Relaxed structures from a DFT study of an adatom of S on free-standing monolayer MoS2 (2H) under 2% biaxial tension

They can include metastable forms and reference structures, such as a clean host or a free molecule. Learned potentials proposed many of the starting structures, and made any amorphous part.

A slab (Mo36S73, charge +2), relaxed in r2SCAN+rVV10:
109
Lattice="19.4144 0 0 -9.7072 16.8134 0 0 0 19" pbc="T T F"
S -0.012 1.892 7.027
S 3.234 1.892 7.028
S 6.467 1.872 7.046
S 9.701 1.871 7.049
S 12.935 1.871 7.048
S 16.17 1.873 7.044
S -1.626 4.681 7.046
S 1.611 4.679 7.048
S 4.848 4.68 7.047
S 8.082 4.675 7.049
S 11.318 4.674 7.049
S 14.554 4.675 7.048
S 9.699 7.475 7.049
S 12.937 7.476 7.049
S -4.855 10.274 7.048
S 8.078 10.274 7.047
S 11.319 10.276 7.046
S -6.463 13.065 7.028
S -3.238 13.078 7.05
S 6.46 13.078 7.048
S 9.685 13.066 7.028
S -4.84 15.877 7.028
S -1.618 15.881 7.048
S 4.84 15.88 7.046
S 8.062 15.877 7.027
S -3.241 7.477 7.051
S -0.007 7.478 7.053
S 3.228 7.478 7.053
S 6.463 7.477 7.052
S -1.623 10.278 7.054
S 1.611 10.278 7.055
S 4.845 10.278 7.053
S -0.006 13.079 7.054
S 3.227 13.079 7.053
S -8.096 15.882 7.062
S 1.611 15.881 7.051
Mo 3.263 0.023 8.549
Mo 19.374 0.023 8.549
Mo 11.318 13.975 8.549
Mo 6.468 0 8.576
Mo 9.701 0.003 8.583
Mo 12.936 0.004 8.582
Mo 16.168 0 8.574
Mo -1.624 2.81 8.574
Mo 1.611 2.803 8.572
Mo 4.846 2.81 8.575
Mo 8.083 2.806 8.58
Mo 11.318 2.805 8.581
Mo 14.553 2.806 8.579
Mo -0.008 5.608 8.582
Mo 3.23 5.608 8.583
Mo 6.465 5.608 8.583
Mo 9.7 5.608 8.582
Mo 12.936 5.608 8.581
Mo 16.171 5.608 8.582
Mo -1.624 8.41 8.586
Mo 1.611 8.41 8.587
Mo 4.846 8.41 8.586
Mo 8.082 8.41 8.583
Mo 11.318 8.409 8.58
Mo 14.554 8.409 8.583
Mo -6.474 11.211 8.576
Mo -3.243 11.211 8.584
Mo -0.007 11.212 8.587
Mo 3.229 11.213 8.587
Mo 6.464 11.211 8.583
Mo 9.696 11.211 8.575
Mo -4.863 14.016 8.573
Mo -1.624 14.015 8.584
Mo 1.611 14.014 8.586
Mo 4.846 14.015 8.582
Mo 8.085 14.016 8.572
S -0.011 1.864 10.103
S 3.232 1.864 10.103
S 6.463 1.871 10.108
S 9.7 1.872 10.114
S 12.937 1.872 10.113
S 16.173 1.871 10.107
S -1.625 4.672 10.113
S 1.611 4.666 10.11
S 4.847 4.672 10.114
S 8.083 4.673 10.114
S 11.319 4.674 10.114
S 14.554 4.673 10.113
S -3.243 7.475 10.116
S -0.007 7.474 10.118
S 3.229 7.474 10.118
S 6.465 7.475 10.116
S 9.701 7.476 10.114
S 12.935 7.476 10.114
S -4.862 10.278 10.115
S -1.626 10.279 10.118
S 1.611 10.278 10.119
S 4.848 10.279 10.118
S 8.084 10.279 10.114
S 11.318 10.28 10.108
S -6.487 13.081 10.104
S -3.249 13.084 10.112
S -0.008 13.081 10.118
S 3.231 13.082 10.118
S 6.471 13.085 10.11
S 9.708 13.081 10.103
S -8.096 15.882 10.057
S -4.865 15.89 10.104
S -1.626 15.884 10.115
S 1.611 15.884 10.116
S 4.848 15.884 10.113
S 8.087 15.889 10.103
S -8.094 15.881 11.973

A slab (Mo36S73, charge +2), relaxed in r2SCAN+rVV10:
109
Lattice="19.4144 0 0 -9.7072 16.8134 0 0 0 19" pbc="T T F"
S 6.465 1.876 7.226
S 9.714 1.875 7.227
S -1.618 4.683 7.158
S 1.638 4.652 7.21
S 4.858 4.663 7.218
S 8.089 4.664 7.21
S 11.321 4.662 7.217
S 14.542 4.652 7.209
S -3.242 7.476 7.169
S 0.007 7.475 7.17
S 3.242 7.462 7.186
S 6.473 7.457 7.187
S 9.706 7.457 7.186
S 12.937 7.461 7.185
S -4.854 10.276 7.172
S -1.617 10.283 7.169
S 1.619 10.276 7.173
S 4.85 10.263 7.172
S 8.089 10.256 7.169
S 11.329 10.263 7.17
S -6.466 13.078 7.185
S -3.237 13.091 7.187
S 0.002 13.091 7.188
S 3.232 13.079 7.187
S 6.461 13.061 7.175
S 9.718 13.061 7.173
S -8.087 15.88 7.215
S -4.866 15.899 7.219
S -1.618 15.895 7.211
S 1.631 15.899 7.221
S 4.854 15.883 7.221
S 8.088 15.865 7.19
S 0.021 1.872 7.265
S 3.22 1.894 7.252
S 12.96 1.893 7.252
S 16.158 1.872 7.262
Mo -1.621 2.856 8.714
Mo -3.237 5.611 8.712
Mo 0.001 5.61 8.713
Mo 3.244 5.616 8.749
Mo 6.474 5.605 8.744
Mo 9.705 5.605 8.744
Mo 12.935 5.615 8.748
Mo -4.856 8.41 8.711
Mo -1.618 8.412 8.703
Mo 1.621 8.41 8.712
Mo 4.857 8.405 8.718
Mo 8.09 8.399 8.718
Mo 11.322 8.405 8.717
Mo -3.235 11.211 8.711
Mo 0 11.211 8.712
Mo 3.236 11.203 8.714
Mo 6.47 11.191 8.707
Mo 9.709 11.191 8.706
Mo 12.943 11.203 8.712
Mo -4.856 14.011 8.732
Mo -1.618 14.014 8.73
Mo 1.621 14.011 8.733
Mo 4.851 13.997 8.731
Mo 8.09 13.966 8.712
Mo 11.329 13.996 8.728
Mo 3.222 0.003 8.769
Mo 6.47 0.005 8.755
Mo 9.709 0.005 8.756
Mo 12.957 0.002 8.771
Mo 1.632 2.844 8.811
Mo 4.857 2.807 8.775
Mo 8.089 2.806 8.758
Mo 11.323 2.807 8.775
Mo 14.551 2.843 8.81
Mo 6.498 16.769 8.767
Mo 9.684 16.76 8.761
S -1.619 4.711 10.247
S -3.233 7.485 10.245
S -0.002 7.484 10.245
S -4.851 10.275 10.248
S -1.618 10.274 10.246
S 1.615 10.275 10.249
S 8.09 10.266 10.247
S 11.325 10.27 10.25
S -0.11 1.791 10.316
S 16.29 1.794 10.329
S 3.248 1.872 10.31
S 6.481 1.867 10.299
S 9.698 1.867 10.298
S 12.934 1.872 10.309
S 1.622 4.725 10.287
S 4.863 4.69 10.294
S 8.09 4.68 10.287
S 11.317 4.691 10.293
S 14.558 4.725 10.285
S 3.239 7.498 10.262
S 6.474 7.483 10.265
S 9.706 7.483 10.264
S 12.941 7.498 10.26
S 4.855 10.27 10.251
S 6.471 13.039 10.252
S 9.71 13.038 10.251
S -6.469 13.058 10.261
S -3.235 13.069 10.261
S -0.001 13.069 10.262
S 3.233 13.058 10.263
S -8.089 15.839 10.289
S 4.855 15.841 10.291
S 8.091 15.774 10.268
S -4.854 15.869 10.287
S -1.618 15.87 10.283
S 1.617 15.869 10.289
S 17.838 1.786 11.842

A slab (Mo36S73, charge +2), relaxed in r2SCAN+rVV10:
109
Lattice="19.4144 0 0 -9.7072 16.8134 0 0 0 19" pbc="T T F"
S 9.685 1.875 7.437
S 12.924 1.873 7.422
S 11.301 4.684 7.432
S 14.546 4.685 7.423
S -3.23 7.48 7.43
S 12.925 7.489 7.44
S -1.602 10.268 7.445
S 0.015 13.065 7.443
S -1.612 15.872 7.448
S 1.616 15.869 7.428
S 6.44 1.875 7.504
S 16.168 1.873 7.459
S 1.628 4.623 7.547
S 4.839 4.646 7.525
S -1.612 4.685 7.46
S 8.067 4.678 7.471
S 0.021 7.459 7.468
S 3.249 7.453 7.498
S 6.471 7.474 7.497
S 9.691 7.489 7.472
S -4.849 10.275 7.452
S 1.642 10.262 7.465
S 4.88 10.276 7.499
S 8.104 10.301 7.527
S 11.303 10.298 7.507
S -3.235 13.075 7.477
S 3.261 13.066 7.466
S 6.522 13.093 7.547
S 4.845 15.865 7.459
S -0.003 1.842 7.608
S 3.218 1.807 7.625
S -6.481 13.088 7.571
S 9.751 13.121 7.629
S -4.868 15.877 7.57
S 8.111 15.891 7.612
S -8.135 15.9 7.899
Mo 9.719 0 8.967
Mo 12.92 0.005 8.965
Mo 16.104 0.018 9.023
Mo 8.091 2.806 9
Mo 11.312 2.809 8.959
Mo 14.528 2.82 8.961
Mo 17.741 2.855 9.023
Mo -0.006 5.612 9.022
Mo 6.471 5.603 9.03
Mo 9.7 5.608 8.99
Mo 12.929 5.612 8.96
Mo 16.162 5.621 8.966
Mo -4.849 8.397 8.97
Mo -1.612 8.403 8.979
Mo 1.625 8.403 9.01
Mo 4.857 8.406 9.031
Mo 8.09 8.408 9.032
Mo 11.322 8.402 9.004
Mo -6.442 11.163 9.03
Mo -3.214 11.19 8.989
Mo 0.014 11.201 8.983
Mo 3.244 11.206 9.01
Mo -1.59 14 8.987
Mo 1.626 14.007 8.977
Mo 4.846 14.013 9.023
Mo -3.178 16.808 9.024
Mo 1.606 2.798 9.14
Mo 4.854 2.799 9.087
Mo 3.238 5.603 9.055
Mo 6.476 11.208 9.058
Mo 9.71 11.208 9.093
Mo -4.803 13.983 9.068
Mo 8.086 14.023 9.146
Mo -8.012 13.926 9.232
Mo -6.363 16.782 9.225
Mo 19.259 0.089 9.277
S 9.723 1.867 10.507
S 12.916 1.881 10.493
S 16.095 1.913 10.535
S -1.67 4.727 10.537
S 8.106 4.668 10.54
S 11.326 4.668 10.502
S 14.535 4.685 10.494
S -3.24 7.473 10.506
S -0.009 7.487 10.537
S 9.716 7.457 10.542
S 12.951 7.458 10.51
S -4.808 10.223 10.531
S -1.598 10.261 10.517
S 1.617 10.277 10.534
S -3.164 13.037 10.549
S 0.023 13.069 10.516
S 3.22 13.079 10.537
S -1.549 15.865 10.528
S 1.615 15.882 10.504
S 4.776 15.895 10.539
S 6.522 1.867 10.569
S -0.133 2.057 10.649
S 1.606 4.714 10.6
S 4.87 4.686 10.59
S 3.233 7.486 10.566
S 6.475 7.469 10.564
S 11.349 10.229 10.574
S 4.841 10.272 10.567
S 8.082 10.251 10.595
S -6.338 12.914 10.634
S 6.426 13.066 10.607
S -4.64 15.846 10.631
S 3.264 1.888 10.676
S 9.701 13.038 10.684
S 7.854 15.9 10.655
S -7.356 15.466 11.096
S -9.023 16.433 11.578

A slab (Mo36S73, charge +2, net moment 2 μB), relaxed in r2SCAN+rVV10:
109
Lattice="19.4144 0 0 -9.7072 16.8134 0 0 0 19" pbc="T T F"
S 6.439 1.877 7.537
S 9.683 1.878 7.47
S 12.921 1.875 7.453
S 16.165 1.876 7.486
S -1.616 4.683 7.489
S 8.066 4.677 7.501
S 11.299 4.685 7.463
S 14.543 4.685 7.454
S -3.234 7.48 7.46
S 0.017 7.457 7.496
S 3.246 7.452 7.526
S 6.469 7.473 7.525
S 9.689 7.489 7.502
S 12.922 7.489 7.47
S -4.854 10.277 7.483
S -1.607 10.27 7.474
S 1.637 10.263 7.494
S 4.877 10.275 7.525
S 11.301 10.298 7.537
S -3.24 13.079 7.507
S 0.009 13.07 7.474
S 3.257 13.069 7.496
S -1.62 15.878 7.482
S 1.612 15.873 7.46
S 4.844 15.871 7.489
S -0.002 1.849 7.625
S 1.627 4.622 7.573
S 4.838 4.645 7.554
S 8.104 10.3 7.554
S -6.49 13.094 7.606
S 6.517 13.093 7.573
S -4.878 15.886 7.606
S 8.104 15.89 7.624
S 3.22 1.805 7.657
S 9.754 13.122 7.658
S -8.129 15.902 7.9
Mo 9.715 0.003 9.001
Mo 12.918 0.008 8.997
Mo 8.089 2.809 9.035
Mo 11.31 2.812 8.992
Mo 14.526 2.822 8.994
Mo 9.698 5.609 9.022
Mo 12.927 5.613 8.993
Mo 16.159 5.621 8.998
Mo -1.615 8.402 9.009
Mo 1.622 8.402 9.038
Mo 11.319 8.403 9.036
Mo 14.562 8.398 9.002
Mo -3.218 11.193 9.02
Mo 0.01 11.203 9.013
Mo 3.241 11.207 9.038
Mo -1.596 14.003 9.02
Mo 1.622 14.01 9.008
Mo 6.522 0 9.062
Mo 16.108 0.025 9.052
Mo 4.855 2.8 9.121
Mo 17.739 2.85 9.053
Mo -0.008 5.609 9.051
Mo 3.237 5.602 9.084
Mo 6.47 5.604 9.061
Mo 4.855 8.405 9.059
Mo 8.089 8.408 9.061
Mo -6.447 11.165 9.063
Mo 6.474 11.208 9.084
Mo 9.709 11.209 9.122
Mo -4.809 13.985 9.1
Mo 4.845 14.015 9.051
Mo 1.609 2.797 9.166
Mo 8.089 14.021 9.165
Mo 19.262 0.087 9.28
Mo -8.017 13.948 9.263
Mo -6.381 16.782 9.263
S 9.721 1.869 10.543
S 12.915 1.883 10.527
S 11.324 4.671 10.536
S 14.533 4.687 10.528
S -3.243 7.474 10.538
S 12.948 7.459 10.543
S -1.602 10.262 10.548
S 0.019 13.07 10.548
S 1.613 15.884 10.537
S 6.521 1.872 10.607
S 16.095 1.916 10.567
S -1.672 4.725 10.567
S 1.604 4.713 10.63
S 4.868 4.689 10.624
S 8.104 4.671 10.574
S -0.012 7.485 10.567
S 3.231 7.486 10.595
S 6.473 7.471 10.594
S 9.713 7.459 10.574
S -4.812 10.225 10.563
S 11.346 10.23 10.608
S 1.614 10.277 10.563
S 4.839 10.272 10.595
S 8.079 10.253 10.624
S -3.168 13.038 10.583
S 3.218 13.08 10.566
S 6.427 13.067 10.63
S -1.554 15.868 10.563
S 4.779 15.898 10.567
S 3.263 1.893 10.711
S -0.127 2.053 10.677
S -6.34 12.916 10.666
S 9.699 13.041 10.711
S -4.648 15.845 10.666
S 7.864 15.896 10.677
S -7.343 15.449 11.173
S -9.034 16.422 11.547

A slab (Mo36S73, charge +2, net moment 2 μB), relaxed in r2SCAN+rVV10:
109
Lattice="19.4144 0 0 -9.7072 16.8134 0 0 0 19" pbc="T T F"
S 3.248 1.873 7.023
S 6.476 1.868 7.033
S 9.707 1.867 7.033
S 12.94 1.869 7.032
S 16.164 1.862 7.026
S -1.622 4.688 7.018
S 1.628 4.674 7.027
S 4.857 4.672 7.035
S 8.092 4.671 7.032
S 11.324 4.669 7.031
S 14.555 4.67 7.028
S -3.237 7.474 7.031
S 0.001 7.469 7.036
S 3.24 7.476 7.033
S 6.474 7.472 7.033
S 9.706 7.471 7.03
S 12.941 7.474 7.03
S -4.854 10.273 7.032
S -1.616 10.274 7.033
S 1.62 10.272 7.035
S 4.853 10.275 7.033
S 8.089 10.274 7.032
S 11.326 10.271 7.031
S -6.469 13.073 7.031
S -3.234 13.076 7.032
S 0 13.076 7.035
S 3.238 13.078 7.037
S 6.471 13.072 7.033
S 9.706 13.071 7.031
S -8.079 15.863 7.018
S -4.857 15.881 7.035
S -1.617 15.88 7.034
S 1.621 15.878 7.036
S 4.853 15.878 7.037
S 8.083 15.87 7.029
S 0 1.867 7.075
Mo 3.225 0.005 8.565
Mo 6.473 0.001 8.568
Mo 9.709 0.001 8.57
Mo 12.944 0.003 8.571
Mo 1.66 2.819 8.567
Mo 4.859 2.802 8.569
Mo 8.092 2.802 8.568
Mo 11.324 2.801 8.568
Mo 14.556 2.803 8.566
Mo 17.756 2.835 8.558
Mo -0.001 5.596 8.567
Mo 3.237 5.609 8.569
Mo 6.476 5.605 8.568
Mo 9.708 5.605 8.567
Mo 12.941 5.607 8.565
Mo 16.173 5.605 8.565
Mo -4.853 8.405 8.566
Mo -1.619 8.407 8.568
Mo 1.621 8.404 8.57
Mo 4.856 8.409 8.569
Mo 8.091 8.406 8.567
Mo 11.323 8.404 8.566
Mo -6.472 11.208 8.566
Mo -3.238 11.206 8.568
Mo 0.002 11.207 8.569
Mo 3.237 11.208 8.571
Mo 6.471 11.206 8.569
Mo 9.71 11.204 8.566
Mo -4.852 14.008 8.567
Mo -1.618 14.012 8.569
Mo 1.618 14.01 8.57
Mo 4.858 14.01 8.572
Mo 8.087 14.006 8.568
Mo 11.324 14.004 8.567
Mo 6.469 16.812 8.573
Mo 9.721 16.763 8.562
S -0.039 1.86 10.053
S 3.246 1.872 10.107
S 6.478 1.867 10.103
S 9.708 1.868 10.104
S 12.941 1.872 10.105
S 16.168 1.873 10.107
S -1.627 4.678 10.107
S 1.628 4.674 10.106
S 4.858 4.673 10.103
S 8.093 4.672 10.103
S 11.325 4.67 10.101
S 14.553 4.673 10.102
S -3.238 7.471 10.101
S -0.002 7.465 10.102
S 3.24 7.477 10.105
S 6.475 7.472 10.103
S 9.707 7.472 10.103
S 12.942 7.473 10.101
S -4.855 10.272 10.102
S -1.617 10.273 10.103
S 1.619 10.272 10.104
S 4.854 10.274 10.105
S 8.091 10.273 10.102
S 11.326 10.27 10.102
S -6.47 13.073 10.101
S -3.235 13.076 10.103
S -0.002 13.076 10.104
S 3.238 13.077 10.105
S 6.473 13.071 10.106
S 9.706 13.069 10.103
S -8.086 15.866 10.108
S -4.862 15.882 10.099
S -1.618 15.88 10.104
S 1.62 15.879 10.105
S 4.853 15.879 10.108
S 8.09 15.867 10.108
S -0.048 1.86 11.982

A slab (Mo36S73), relaxed in r2SCAN+rVV10:
109
Lattice="19.4144 0 0 -9.7072 16.8134 0 0 0 19" pbc="T T F"
S 0.005 1.886 7.023
S 3.238 1.869 7.037
S 6.473 1.868 7.039
S 9.707 1.868 7.039
S 12.941 1.869 7.038
S 16.175 1.886 7.023
S -1.618 4.674 7.041
S 1.619 4.676 7.038
S 4.854 4.671 7.039
S 8.09 4.67 7.04
S 11.325 4.671 7.039
S 14.56 4.676 7.038
S -3.235 7.474 7.043
S 0 7.474 7.043
S 3.235 7.473 7.041
S 6.471 7.471 7.039
S 9.708 7.471 7.039
S 12.944 7.473 7.041
S -4.852 10.274 7.043
S -1.618 10.275 7.044
S 1.616 10.274 7.043
S 4.849 10.271 7.038
S 8.09 10.272 7.037
S 11.33 10.27 7.038
S -6.468 13.075 7.04
S -3.234 13.075 7.043
S -0.001 13.076 7.043
S 3.233 13.075 7.041
S 6.458 13.064 7.023
S 9.721 13.064 7.023
S -8.071 15.874 7.022
S -4.847 15.877 7.038
S -1.617 15.878 7.041
S 1.612 15.877 7.039
S 4.836 15.874 7.023
S 8.09 15.879 7.053
Mo 0.033 0.018 8.551
Mo 6.473 0 8.576
Mo 9.707 0 8.577
Mo 16.146 0.019 8.552
Mo -1.618 2.8 8.57
Mo 1.617 2.807 8.571
Mo 4.855 2.802 8.574
Mo 8.09 2.802 8.576
Mo 11.324 2.802 8.575
Mo 14.562 2.807 8.571
Mo -3.236 5.605 8.577
Mo 0.001 5.605 8.577
Mo 3.237 5.605 8.577
Mo 6.472 5.604 8.576
Mo 9.707 5.604 8.576
Mo 12.943 5.605 8.576
Mo -4.853 8.407 8.579
Mo -1.618 8.406 8.58
Mo 1.618 8.407 8.579
Mo 4.854 8.405 8.576
Mo 8.089 8.405 8.574
Mo 11.326 8.405 8.576
Mo -6.471 11.207 8.577
Mo -3.236 11.209 8.58
Mo 0 11.209 8.58
Mo 3.235 11.207 8.577
Mo 6.467 11.207 8.571
Mo 9.713 11.207 8.571
Mo -8.091 14.012 8.57
Mo -4.852 14.011 8.577
Mo -1.618 14.01 8.579
Mo 1.617 14.011 8.577
Mo 4.856 14.012 8.57
Mo 8.09 13.973 8.552
Mo -6.467 16.81 8.571
Mo 3.232 16.809 8.571
S 0.005 1.864 10.104
S 3.236 1.868 10.107
S 6.471 1.869 10.112
S 9.708 1.869 10.112
S 12.944 1.868 10.108
S 16.174 1.865 10.104
S -1.618 4.666 10.111
S 1.619 4.671 10.112
S 4.854 4.669 10.112
S 8.09 4.67 10.112
S 11.325 4.669 10.112
S 14.56 4.671 10.112
S -3.236 7.472 10.116
S 0 7.472 10.116
S 3.237 7.472 10.114
S 6.472 7.472 10.112
S 9.707 7.472 10.112
S 12.942 7.472 10.114
S -4.854 10.275 10.116
S -1.618 10.275 10.116
S 1.619 10.275 10.116
S 4.854 10.274 10.112
S 8.09 10.275 10.107
S 11.325 10.273 10.112
S -6.475 13.079 10.11
S -3.236 13.077 10.116
S 0.001 13.077 10.116
S 3.24 13.079 10.111
S 6.477 13.074 10.104
S 9.703 13.074 10.104
S -8.09 15.885 10.104
S -4.853 15.879 10.112
S -1.618 15.88 10.114
S 1.617 15.88 10.112
S 4.855 15.885 10.104
S 8.09 15.879 10.052
S 8.092 15.881 11.978

A slab (Mo36S73), relaxed in r2SCAN+rVV10:
109
Lattice="19.4144 0 0 -9.7072 16.8134 0 0 0 19" pbc="T T F"
S 9.68 1.877 7.411
S 12.92 1.874 7.396
S 16.166 1.875 7.435
S -1.612 4.689 7.433
S 8.062 4.68 7.445
S 11.297 4.686 7.406
S 14.544 4.687 7.396
S -3.231 7.482 7.401
S 0.019 7.459 7.44
S 9.685 7.491 7.445
S 12.921 7.491 7.411
S -4.848 10.276 7.42
S -1.603 10.27 7.415
S 1.639 10.262 7.438
S -3.237 13.077 7.448
S 0.012 13.066 7.415
S 3.257 13.066 7.44
S -1.616 15.873 7.42
S 1.611 15.87 7.401
S 4.84 15.865 7.433
S 6.435 1.878 7.478
S 1.624 4.619 7.523
S 4.833 4.649 7.5
S 3.244 7.452 7.472
S 6.465 7.476 7.47
S 4.875 10.277 7.472
S 8.097 10.303 7.5
S 11.298 10.301 7.478
S -6.477 13.09 7.535
S 6.518 13.097 7.523
S -4.868 15.877 7.535
S -0.004 1.838 7.594
S 3.211 1.813 7.602
S 9.742 13.126 7.602
S 8.112 15.897 7.594
S -8.143 15.909 7.882
Mo 9.714 0 8.942
Mo 12.915 0.005 8.941
Mo 11.307 2.811 8.935
Mo 14.525 2.823 8.937
Mo 12.926 5.615 8.935
Mo 16.16 5.625 8.941
Mo -4.85 8.4 8.942
Mo 16.097 0.016 8.999
Mo 8.086 2.809 8.977
Mo 17.741 2.864 8.999
Mo -0.01 5.615 8.999
Mo 3.233 5.604 9.034
Mo 6.465 5.606 9.007
Mo 9.695 5.611 8.966
Mo -1.613 8.405 8.953
Mo 1.621 8.404 8.986
Mo 4.852 8.407 9.007
Mo 8.084 8.411 9.007
Mo 11.317 8.406 8.977
Mo -6.441 11.165 8.998
Mo -3.214 11.192 8.962
Mo 0.012 11.202 8.958
Mo 3.239 11.206 8.986
Mo 6.47 11.211 9.034
Mo -4.806 13.983 9.042
Mo -1.593 14 8.962
Mo 1.621 14.007 8.953
Mo 4.84 14.014 8.999
Mo -3.183 16.808 8.998
Mo 1.599 2.804 9.126
Mo 4.849 2.803 9.065
Mo 9.704 11.212 9.065
Mo 8.078 14.026 9.126
Mo -8.011 13.917 9.201
Mo -6.352 16.792 9.2
Mo 19.249 0.095 9.279
S 6.516 1.868 10.547
S 9.718 1.868 10.485
S 12.913 1.882 10.47
S 16.094 1.916 10.511
S -1.673 4.735 10.518
S 8.101 4.671 10.519
S 11.322 4.672 10.479
S 14.533 4.689 10.47
S -3.243 7.477 10.482
S -0.012 7.49 10.516
S 3.229 7.488 10.546
S 6.47 7.473 10.543
S 9.712 7.461 10.519
S 12.948 7.463 10.485
S -4.811 10.226 10.504
S 11.347 10.236 10.547
S -1.601 10.262 10.494
S 1.613 10.277 10.513
S 4.836 10.272 10.546
S -3.166 13.037 10.525
S 0.019 13.068 10.494
S 3.214 13.079 10.516
S -1.555 15.866 10.504
S 1.61 15.882 10.482
S 4.77 15.894 10.518
S -0.145 2.067 10.637
S 1.6 4.721 10.588
S 4.864 4.69 10.572
S 8.077 10.255 10.572
S -6.341 12.912 10.608
S 6.418 13.066 10.588
S -4.646 15.848 10.608
S 7.844 15.904 10.637
S 3.26 1.892 10.661
S 9.698 13.043 10.661
S -7.376 15.467 11.032
S -9.025 16.418 11.604

A slab (Mo36S73, charge +1, net moment 1 μB), relaxed in r2SCAN+rVV10:
109
Lattice="19.4144 0 0 -9.7072 16.8134 0 0 0 19" pbc="T T F"
S 6.441 1.878 7.539
S 9.683 1.878 7.472
S 12.921 1.876 7.456
S 16.164 1.877 7.489
S -1.615 4.684 7.492
S 8.067 4.678 7.503
S 11.299 4.686 7.466
S 14.543 4.686 7.456
S -3.234 7.481 7.462
S 0.018 7.458 7.497
S 3.247 7.452 7.526
S 6.47 7.473 7.526
S 9.689 7.488 7.504
S 12.922 7.488 7.473
S -4.853 10.276 7.486
S -1.606 10.27 7.476
S 1.638 10.263 7.494
S 4.876 10.275 7.525
S 11.301 10.297 7.54
S -3.239 13.078 7.51
S 0.01 13.069 7.475
S 3.257 13.068 7.496
S -1.619 15.877 7.485
S 1.612 15.873 7.461
S 4.842 15.87 7.49
S -0.002 1.85 7.626
S 1.628 4.623 7.575
S 4.84 4.646 7.556
S 8.103 10.299 7.556
S -6.489 13.094 7.609
S 6.517 13.092 7.574
S -4.877 15.885 7.608
S 8.103 15.89 7.625
S 3.221 1.805 7.66
S 9.755 13.121 7.661
S -8.129 15.902 7.896
Mo 9.716 0.002 9.005
Mo 12.917 0.008 9.001
Mo 8.09 2.809 9.04
Mo 11.309 2.812 8.997
Mo 14.526 2.822 8.998
Mo 9.698 5.61 9.026
Mo 12.927 5.613 8.997
Mo 16.159 5.622 9.002
Mo -1.614 8.403 9.012
Mo 1.623 8.403 9.041
Mo 11.319 8.403 9.04
Mo 14.563 8.398 9.006
Mo -3.217 11.192 9.025
Mo 0.011 11.202 9.016
Mo 3.241 11.206 9.041
Mo -1.594 14.002 9.024
Mo 1.623 14.009 9.012
Mo 6.523 0 9.066
Mo 16.106 0.025 9.055
Mo 4.856 2.801 9.125
Mo 17.74 2.852 9.056
Mo -0.008 5.611 9.055
Mo 3.238 5.603 9.088
Mo 6.47 5.604 9.065
Mo 4.855 8.405 9.062
Mo 8.088 8.408 9.065
Mo -6.446 11.165 9.067
Mo 6.473 11.208 9.087
Mo 9.709 11.208 9.125
Mo -4.807 13.984 9.105
Mo 4.844 14.014 9.054
Mo 1.609 2.798 9.169
Mo 8.088 14.02 9.168
Mo 19.262 0.086 9.281
Mo -8.016 13.95 9.267
Mo -6.381 16.781 9.265
S 9.721 1.869 10.549
S 12.914 1.883 10.533
S 11.323 4.671 10.542
S 14.534 4.688 10.533
S -3.241 7.474 10.544
S 12.949 7.46 10.55
S 1.613 15.883 10.543
S 6.521 1.872 10.613
S 16.095 1.916 10.572
S -1.671 4.726 10.572
S 1.605 4.715 10.636
S 4.868 4.691 10.629
S 8.104 4.672 10.581
S -0.01 7.486 10.573
S 3.231 7.487 10.601
S 6.472 7.472 10.601
S 9.712 7.459 10.581
S -4.811 10.224 10.569
S 11.346 10.23 10.614
S -1.6 10.261 10.554
S 1.615 10.276 10.569
S 4.839 10.271 10.601
S 8.078 10.252 10.629
S -3.166 13.037 10.589
S 0.021 13.068 10.554
S 3.218 13.078 10.572
S 6.426 13.065 10.635
S -1.552 15.867 10.568
S 4.778 15.897 10.571
S 3.263 1.893 10.716
S -0.127 2.054 10.68
S -6.339 12.914 10.671
S 9.699 13.042 10.716
S -4.645 15.845 10.67
S 7.862 15.895 10.679
S -7.34 15.45 11.171
S -9.034 16.418 11.544
